Relaxed structures: amorphous Ge21S44Te35

A learned potential made each cell by melting and quenching, and DFT then relaxed it at 0 K.

A cell of the glass, with its volume free (Ge21S44Te35), relaxed in r2SCAN+rVV10:
100
Lattice="14.5091 0 0 0 14.5091 0 0 0 14.5091" pbc="T T T"
Te 4.329 2.316 0.075
S 12.201 3.975 0.094
S 9.263 1.413 0.229
S 14.372 6.598 0.511
Te 1.792 8.019 0.749
Te 1.143 11.921 0.832
S 6.448 3.263 1.155
Te 5.738 6.976 1.213
Ge 10.704 0.106 1.286
Te 4.27 11 1.317
Ge 7.928 12.525 1.419
S 6.315 14.105 1.386
S 10.831 6.987 1.511
Ge 7.565 1.427 1.666
Ge 11.518 4.915 1.988
Te 1.468 14.375 2.211
S 9.861 12.904 2.442
Te 6.788 10.574 2.638
S 11.918 1.208 2.799
S 9.632 4.097 2.831
S 13.342 4.75 3.311
S 10.248 9.813 3.415
Ge 9.983 7.588 3.48
S 13.681 8.428 3.5
Te 2.556 10.793 3.589
S 8.221 1.147 3.82
Ge 10.185 2.194 3.827
S 7.831 7.144 3.805
Te 2.149 2.861 3.961
S 13.334 11.815 4.18
Ge 12.244 9.889 4.411
Te 4.692 1.988 4.455
Te 6.097 4.359 4.485
Ge 13.036 6.577 4.558
Te 3.193 13.228 4.82
Te 3.251 6.942 4.974
Te 4.983 9.176 5.085
S 10.906 6.512 5.188
S 10.652 13.444 5.701
S 14.102 0.197 5.783
S 10.828 2.638 5.916
Te 7.45 8.239 5.986
Ge 12.801 12.931 6.046
S 14.128 6.268 6.468
S 11.627 9.48 6.485
Ge 1.401 7.624 6.623
S 0.916 9.798 6.599
Te 2.12 3.057 6.787
Ge 10.477 0.719 7.007
S 6.133 12.822 7.04
S 2.609 12.87 7.136
Te 5.7 4.98 7.164
S 14.31 3.274 7.397
Ge 13.464 9.946 7.624
S 8.384 0.742 7.805
Ge 13.908 1.115 7.813
Te 8.175 4.289 8.072
S 13.306 12.119 8.093
S 9.495 11.61 8.207
Ge 4.39 12.021 8.182
S 4.199 9.778 8.435
Ge 7.88 13.133 8.406
S 11.88 0.71 8.735
S 2.078 7.061 8.702
Te 9.65 6.553 8.915
Te 11.823 4.856 9.1
S 13.09 8.536 9.309
Te 1.058 0.273 9.643
Te 7.178 8.681 9.7
Ge 0.665 8.185 10.004
Te 4.895 1.677 10.163
S 4.032 12.548 10.344
Te 3.266 3.772 10.438
Ge 9.283 11.46 10.426
S 1.199 10.31 10.518
Ge 3.451 10.392 10.474
S 7.532 12.88 10.596
Te 5.891 6.424 11.05
S 9.136 9.318 11.041
Te 0.749 2.55 11.094
Te 11.15 3.149 11.156
S 11.148 12.277 11.317
Te 7.789 4.551 11.404
S 0.667 6.743 11.68
S 3.918 9.386 12.393
S 11.496 7.012 12.49
Te 5.423 0.639 12.78
Te 0.993 13.323 12.882
Ge 10.886 4.918 13.044
Te 13.576 10.09 13.046
Ge 13.594 7.471 13.106
Te 6.003 10.447 13.108
Ge 10.768 12.141 13.525
S 8.748 5.038 13.692
S 8.537 12.334 13.726
Te 7.423 8.187 13.911
Te 1.188 1.244 14.216
S 12.04 13.886 14.192
Te 3.555 6.005 14.397
S 11.581 10.268 14.448

A cell of the glass, with its volume free (Ge21S44Te35), relaxed in r2SCAN+rVV10:
100
Lattice="14.5398 0 0 0 14.5398 0 0 0 14.5398" pbc="T T T"
S 8.544 0.916 0.018
Te 10.687 4.699 0.215
Te 12.943 0.915 0.317
Te 6.853 9.691 0.333
Ge 2.525 0.539 0.484
S 3.402 8.437 0.54
Ge 3.264 3.39 0.562
Te 11.243 13.254 0.7
S 1.356 2.339 1.056
S 1.082 11.194 1.096
Ge 3.117 12.015 1.541
Te 7.936 7.436 1.615
Te 7.872 12.667 2.132
S 4.2 4.605 2.158
S 2.712 13.984 2.427
Te 12.408 2.487 2.46
Te 9.471 0.505 2.582
Ge 3.103 8.911 2.725
Te 9.905 5.19 2.871
S 4.119 10.851 3.144
Te 12.164 6.782 3.166
Te 12.758 12.563 3.186
S 6.567 1.862 3.254
S 1.028 8.731 3.556
Ge 4.883 3.226 3.757
S 1.182 5.017 3.846
Te 11.08 10.5 3.864
Te 14.493 1.492 4.106
S 4.097 7.442 4.075
Te 7.866 8.718 4.192
Ge 1.976 6.969 4.641
Te 7.078 12.296 4.648
S 3.361 1.897 4.765
S 5.988 4.558 5.192
Ge 7.251 2.681 5.252
S 9.406 2.899 5.321
S 12.531 6.139 5.441
Te 9.962 0.282 5.477
Ge 14.494 4.987 5.721
Te 0.13 12.541 5.715
Te 9.66 11.941 5.794
Te 8.78 6.717 5.888
Te 14.122 2.535 6.587
Te 14.483 9.922 6.712
Ge 4.285 1.711 6.816
S 6.478 1.468 7.005
Te 1.433 6.657 7.133
Te 10.579 8.289 7.291
S 3.174 3.499 7.562
S 6.886 9.844 7.552
S 3.239 14.401 7.639
Te 13.172 13.733 7.779
Te 11.185 3.265 8.115
S 3.596 11.122 8.554
S 8.916 3.895 8.749
Ge 8.629 9.133 8.758
S 6.593 13.07 8.755
Te 13.177 10.69 9.071
Ge 4.401 13.123 9.085
S 4.389 7.899 9.154
Ge 5.354 9.895 9.181
S 6.012 4.763 9.27
Te 12.689 5.245 9.26
S 9.455 0.328 9.507
Ge 3.9 4.097 9.563
Te 0.462 14.383 9.802
S 9.428 10.849 9.988
S 8.152 7.402 10.107
Ge 5.996 6.775 10.211
Ge 8.763 2.327 10.3
S 2.346 5.537 10.34
Ge 7.542 14.197 10.444
Te 14.008 8.368 10.469
S 6.737 1.654 11.002
Te 12.555 14.399 11.073
S 3.724 2.57 11.17
S 4.009 13.781 11.191
S 5.866 10.216 11.33
Ge 7.962 10.96 11.646
Te 11.7 7.862 11.792
S 10.113 3.04 11.923
Ge 2.147 3.955 11.911
S 0.198 2.914 11.998
Te 13.347 4.913 11.976
S 2.068 10.5 12.162
S 7.823 13.068 12.337
S 5.487 6.724 12.371
Te 12.486 12.138 12.687
Ge 2.968 12.488 12.708
Te 7.683 6.121 13.185
S 1.426 13.982 13.408
S 8.844 9.954 13.453
S 2.756 5.063 13.753
Ge 8.965 2.903 13.862
S 6.978 3.934 13.921
Ge 1.671 9.601 14.212
S 0.121 7.973 14.326
Te 12.466 8.924 14.305
S 4.494 12.279 14.33
S 4.422 1.58 14.442

A cell of the glass, with its volume free (Ge21S44Te35), relaxed in r2SCAN+rVV10:
100
Lattice="14.5882 0 0 0 14.5882 0 0 0 14.5882" pbc="T T T"
Ge 11.443 2.237 0.109
Ge 14.543 5.154 0.079
Te 11.541 8.703 0.153
S 2.011 4.537 0.45
S 11.609 0.113 0.629
S 2.223 13.032 0.585
Ge 0.509 11.635 0.826
Te 5.376 6.121 0.992
S 8.037 0.555 1.116
Ge 8.281 2.764 1.43
S 10.392 3.62 1.454
S 13.235 5.608 1.791
Te 9.181 7.093 2.241
S 4.568 2.162 2.336
S 5.39 13.025 2.282
Te 13.568 8.009 2.428
Ge 3.215 12.494 2.528
Te 7.768 9.437 2.617
S 9.428 11.19 2.576
Ge 12.11 0.004 2.829
S 14.145 0.969 2.838
Te 4.547 7.725 3.099
S 2.618 10.462 3.137
S 12.242 12.42 3.281
S 7.808 3.771 3.358
Te 0.201 11.286 3.407
Ge 4.737 0.238 3.481
S 10.33 0.83 3.91
Ge 5.844 2.931 3.999
S 2.776 13.998 4.139
Te 11.4 7.588 4.254
S 12.596 3.611 4.713
Ge 14.12 1.963 4.835
Te 10.434 11.302 4.834
S 6.075 0.972 5.099
Te 6.085 6.507 5.091
S 1.629 2.519 5.296
S 4.852 4.414 5.327
Te 6.179 11.363 5.261
Ge 11.359 1.95 5.543
Te 8.188 9.449 5.791
S 0.431 6.955 5.962
S 13.044 0.692 6.354
Te 13.289 8.591 6.404
S 8.943 13.838 6.812
S 9.884 2.853 6.929
Ge 1.414 3.097 7.45
Te 10.346 6.961 7.36
Te 7.87 5.46 7.593
Te 5.673 12.638 7.605
Te 2.887 9.282 7.736
S 2.636 4.924 7.847
Ge 0.579 5.832 7.85
Te 2.941 11.953 7.92
Ge 9.045 1.102 8.043
S 14.007 3.902 7.997
Te 11.83 11.253 8.298
S 7.073 2.016 8.629
Te 9.195 9.216 8.59
S 1.994 1.358 8.723
Te 5.906 7.067 8.663
Ge 9.86 12.948 8.697
Te 14.005 12.943 8.8
S 10.395 0.358 9.639
S 0.095 7.144 9.588
Te 7.975 11.842 10.135
Te 3.355 8.488 10.433
S 4.833 14.179 10.427
Ge 6.377 1.225 10.573
Ge 1.028 1.979 10.644
S 13.491 1.326 10.686
Te 0.59 11.24 10.725
S 12.361 4.817 10.873
Te 8.656 4.954 10.934
Ge 14.446 5.545 11.117
S 4.975 2.771 11.449
S 1.497 4.04 11.385
Te 6.286 6.346 11.366
S 13.307 9.831 11.356
Te 4.167 10.942 11.399
Ge 12.609 2.913 11.952
S 7.896 0.567 12.054
Ge 3.984 0.855 12.089
Te 10.213 8.403 12.174
Te 9.964 11.866 12.165
S 1.798 0.644 12.265
S 10.648 2.139 12.611
S 14.436 6.706 13.037
Te 7.313 9.002 13.017
Te 9.746 5.854 13.275
Ge 13.4 10.078 13.572
Te 4.608 9.675 13.801
Ge 6.817 1.188 13.92
S 4.797 0.242 14.072
S 13.597 2.99 14.072
Te 3.152 6.653 14.123
Te 8.043 11.61 14.07
S 7.064 3.4 14.246
S 13.362 12.256 14.175
S 0.873 9.66 14.416

A cell of the glass, with its volume free (Ge21S44Te35), relaxed in r2SCAN+rVV10:
100
Lattice="14.6146 0 0 0 14.6146 0 0 0 14.6146" pbc="T T T"
S 0.766 7.644 0.025
Ge 13.597 8.979 0.019
S 14.064 11.135 0.079
Te 12.759 1.619 0.16
Ge 7.977 8.148 0.273
Te 10.1 12.95 0.303
Ge 11.143 6.643 0.683
S 2.938 10.227 0.824
Ge 5.456 5.501 1.013
Ge 1.983 4.727 1.351
S 3.425 6.415 1.431
S 1.694 13.587 1.392
Ge 1.174 11.428 1.471
S 12.192 8.374 1.65
Te 7.841 1.602 1.771
Te 12.094 14.175 1.792
S 10.307 5.175 2.144
S 2.873 2.921 2.319
S 8.359 8.293 2.448
S 0.206 4.931 2.722
S 6.596 5.048 2.9
Te 8.019 13.651 2.97
Ge 8.531 6.189 3.13
S 0.102 11.123 3.416
Ge 1.417 14.215 3.526
S 14.426 1.177 3.574
Ge 1.046 3.066 3.635
S 4.48 11.82 3.697
S 3.318 0.583 4.101
S 8.075 11.043 4.245
S 5.415 8.475 4.348
Te 11.022 9.515 4.65
Te 11.497 2.433 4.697
Ge 6.019 10.591 4.771
S 1.043 12.361 4.751
S 2.763 6.48 5.048
Ge 4.485 13.563 5.071
Te 8.97 3.29 5.249
Te 6.793 0.124 5.255
Te 12.883 5.75 5.598
Te 8.917 6.111 5.689
Te 13.19 8.475 5.838
S 1.041 3.211 5.865
Ge 4.01 8.084 6.042
S 4.409 3.286 6.143
Ge 2.651 4.665 6.323
S 2.502 9.715 6.41
Te 8.915 9.29 6.491
S 5.781 4.666 6.784
Te 9.805 14.459 6.815
S 3.252 13.315 6.937
S 5.967 11.033 6.978
Te 12.255 1.228 7.116
Ge 3.799 11.209 7.453
S 11.968 11.568 7.764
S 5.14 7.854 7.96
Te 13.201 5.025 8.213
S 9.827 7.892 8.345
S 2.545 5.245 8.472
Ge 4.735 5.745 8.527
Te 6.125 0.522 8.717
Te 9.871 12.428 8.66
Te 11.183 3.331 9.094
S 0.676 11.983 9.096
Te 3.746 1.83 9.236
Te 7.984 4.417 9.448
S 13.248 8.926 9.364
Ge 13.229 11.186 9.587
S 4.055 11.029 9.651
Te 9.887 9.239 10.308
Te 11.855 0.052 10.554
Ge 2.04 11.076 10.606
Te 7.441 1.861 10.854
Te 5.759 5.442 10.863
Te 14.309 1.373 10.981
Te 10.015 5.143 11.14
S 7.639 8.674 11.131
Ge 14.23 8.341 11.247
S 14.488 6.121 11.345
S 1.735 8.988 11.376
S 7.719 12.343 11.565
Te 12.289 12.233 11.772
Te 3.524 1.554 11.924
Te 5.686 13.976 11.853
Ge 7.003 10.434 12.366
S 2.176 12.401 12.415
S 4.812 9.903 12.521
S 12.565 8.865 12.672
Te 7.927 3.856 13.326
Te 0.237 0.393 13.436
Ge 14.479 5.906 13.577
S 9.711 7.33 13.736
Ge 3.773 11.473 13.728
S 1.315 4.243 13.875
Te 9.106 0.86 14.059
S 12.428 5.186 14.155
S 6.085 7.157 14.257
Te 5.381 3.181 14.382
S 7.789 10.328 14.477
Te 5.27 13.409 14.555

A cell of the glass, with its volume free (Ge21S44Te35), relaxed in r2SCAN+rVV10:
100
Lattice="14.6472 0 0 0 14.6472 0 0 0 14.6472" pbc="T T T"
S 1.729 9.335 0.039
Te 9.171 5.154 0.148
S 1.591 0.621 0.37
Ge 5.023 10.945 0.513
S 7.005 11.976 0.561
S 9.054 8.891 0.741
S 5.378 0.701 0.82
Ge 1.213 2.686 1.016
Ge 4.709 2.849 1.087
S 3.516 6.45 1.101
Ge 11.297 11.696 1.339
Ge 14.189 11.771 1.43
Te 9.357 1.187 1.498
S 12.766 10.016 1.525
Ge 8.064 10.526 1.909
S 12.684 13.375 1.874
S 6.308 4.011 2.112
Te 13.555 2.598 2.205
Te 10.403 6.213 2.322
S 2.903 3.311 2.361
Te 14.581 6.816 2.754
Te 4.297 10.359 2.933
S 1.23 11.469 2.852
S 9.708 11.725 2.894
Te 6.572 8.894 3.358
Te 7.721 0.491 3.555
Te 3.769 14.465 3.928
Ge 6.595 2.825 4.001
Te 13.822 4.515 4.129
Te 10.427 4.424 4.444
Te 4.356 6.417 4.412
S 1.389 0.119 4.482
Te 1.768 7.57 4.596
Ge 0.816 12.639 4.742
Te 11.668 9.257 5.092
Te 10.536 0.564 5.195
Te 7.646 11.841 5.431
Te 4.67 1.92 5.503
Te 7.821 4.521 5.511
S 13.349 12.418 5.496
S 1.821 11.416 6.335
Te 9.647 8.049 6.442
S 13.658 8.926 6.433
Te 5.247 12.576 6.648
Te 12.95 0.638 6.654
Te 4.576 7.744 6.762
Te 9.691 13.119 6.848
S 12.387 3.019 6.965
Ge 14.338 10.993 6.966
S 1.333 2.734 7.214
S 14.424 5.864 7.366
Te 8.075 10.025 7.72
Ge 14.164 3.753 8.071
S 3.742 0.385 8.368
Te 3.699 5.622 8.359
S 6.564 2.595 8.452
Ge 1.994 1.631 9.024
S 7.504 6.059 9.049
S 1.264 8.585 8.978
S 13.966 11.654 9.088
Ge 14.449 6.89 9.344
Te 5.645 11.682 9.256
S 10.098 3.605 9.495
S 12.263 7.24 9.623
Ge 4.935 1.726 9.722
Ge 7.898 3.958 9.681
S 0.554 0.211 9.854
S 10.919 10.395 10.024
Te 5.453 6.335 10.326
Te 9.036 8.881 10.275
Ge 0.553 10.222 10.318
Te 7.187 13.716 10.272
S 3.21 3.02 10.378
Te 12.372 0.596 10.45
Te 13.731 3.685 10.631
S 0.581 5.59 10.94
Ge 12.146 8.868 11.114
S 2.352 11.147 11.3
S 5.576 0.43 11.439
S 10.06 0.639 11.522
Ge 9.834 2.867 11.617
S 7.685 3.572 11.863
S 14.031 9.493 12.039
S 8.074 10.151 12.067
S 3.041 6.762 12.445
Te 1.354 0.575 12.5
S 11.089 8.155 12.95
Te 13.299 0.748 13.083
Ge 9.77 9.86 13.544
Ge 1.988 11.221 13.525
S 4.543 3.617 13.638
Te 11.261 3.601 13.676
S 5.353 9.158 13.838
S 10.586 11.916 13.868
Ge 2.96 5.134 14.007
S 0.119 12.312 13.995
S 0.924 4.264 14.065
Te 7.355 0.951 14.161
Ge 3.489 8.054 14.214
S 3.724 12.471 14.183

A cell of the glass, with its volume free (Ge21S44Te35), relaxed in r2SCAN+rVV10:
100
Lattice="14.6181 0 0 0 14.6181 0 0 0 14.6181" pbc="T T T"
S 2.858 10.014 0.128
S 6.98 10.896 0.063
S 4.494 1.622 0.199
S 10.648 1.418 0.374
S 14.215 11.92 0.366
S 10.524 12.114 0.411
S 14.18 5.486 0.522
Ge 2.326 1.974 0.591
S 7.605 3.039 0.596
S 7.654 14.386 1.107
Ge 2.95 5.352 1.223
Ge 9.878 14.073 1.193
Ge 0.996 10.447 1.29
S 1.271 0.204 1.448
S 10.9 5.015 1.356
S 5.13 5.269 1.419
Ge 5.583 3.062 1.533
S 13.95 8.959 1.553
Ge 6.834 12.402 1.677
Ge 3.828 10.726 2.029
S 4.665 12.788 2.016
S 2.001 3.542 2.146
Ge 0.164 6.986 2.118
Ge 12.913 4.68 2.199
Ge 11.03 1.806 2.551
S 7.881 6.203 2.619
S 2.335 7.037 2.583
S 10.169 9.037 2.653
S 5.312 9.17 2.672
S 13.094 2.578 2.979
Ge 9.612 4.925 3.186
S 1.956 10.986 3.228
S 10.825 14.296 3.227
S 7.885 11.791 3.557
S 9.398 2.779 3.744
S 13.54 6.119 3.765
Ge 8.952 7.677 3.924
Te 5.58 2.867 4.089
Ge 6.492 10.196 4.275
Te 11.03 10.612 4.257
Te 6.242 0.288 4.799
Te 1.087 0.587 4.765
S 10.244 6.137 4.968
S 7.608 8.663 5.43
Te 12.843 8.883 5.524
S 4.945 11.217 5.541
Te 3.972 6.008 5.674
Te 1.73 4.589 5.93
Te 13.244 0.756 6.234
S 1.691 9.99 6.461
Te 2.488 13.76 6.54
Te 14.096 10.964 6.83
Te 4.677 0.771 7.051
Te 12.983 3.466 7.169
Te 8.27 2.992 7.286
Te 7.359 5.579 7.414
Te 0.125 6.47 7.403
Ge 5.369 10.836 7.681
S 5.025 5.27 7.788
S 5.485 8.644 8.067
Te 1.843 8.353 8.233
Te 10.944 11.779 8.175
S 13.656 14.26 8.164
Te 11.267 7.482 8.352
S 7.07 11.969 8.598
Te 9.422 9.583 8.667
S 3.726 11.739 8.918
Te 7.292 1.843 9.572
Te 13.772 3.044 9.779
Te 10.374 5.501 10.02
Te 3.342 1.635 10.05
Te 1.68 3.935 10.065
Ge 5.52 8.458 10.304
Ge 5.534 12.067 10.257
S 7.348 7.204 10.583
Te 14.351 11.214 10.742
Te 11.914 12.468 10.688
Te 1.747 14.118 10.674
S 3.734 7.228 10.911
Te 14.141 6.817 11.326
S 5.625 10.279 11.6
Te 8.898 2.494 11.717
Te 8.636 13.189 11.721
Te 6.001 13.952 11.974
S 5.436 4.363 12.277
Te 11.794 5.933 12.394
Te 14.149 9.246 12.633
Ge 7.778 7.635 12.736
Ge 4.555 6.364 12.825
S 2.468 13.439 12.9
Te 9.92 9.119 13.002
S 13.56 14.597 13.096
S 1.537 2.564 13.208
Ge 7.439 4.065 13.203
Te 13.812 2.347 13.573
Ge 8.878 11.409 13.622
S 8.716 5.84 13.658
S 2.529 6.022 13.746
S 5.825 7.886 13.865
Ge 0.671 13.734 14.214
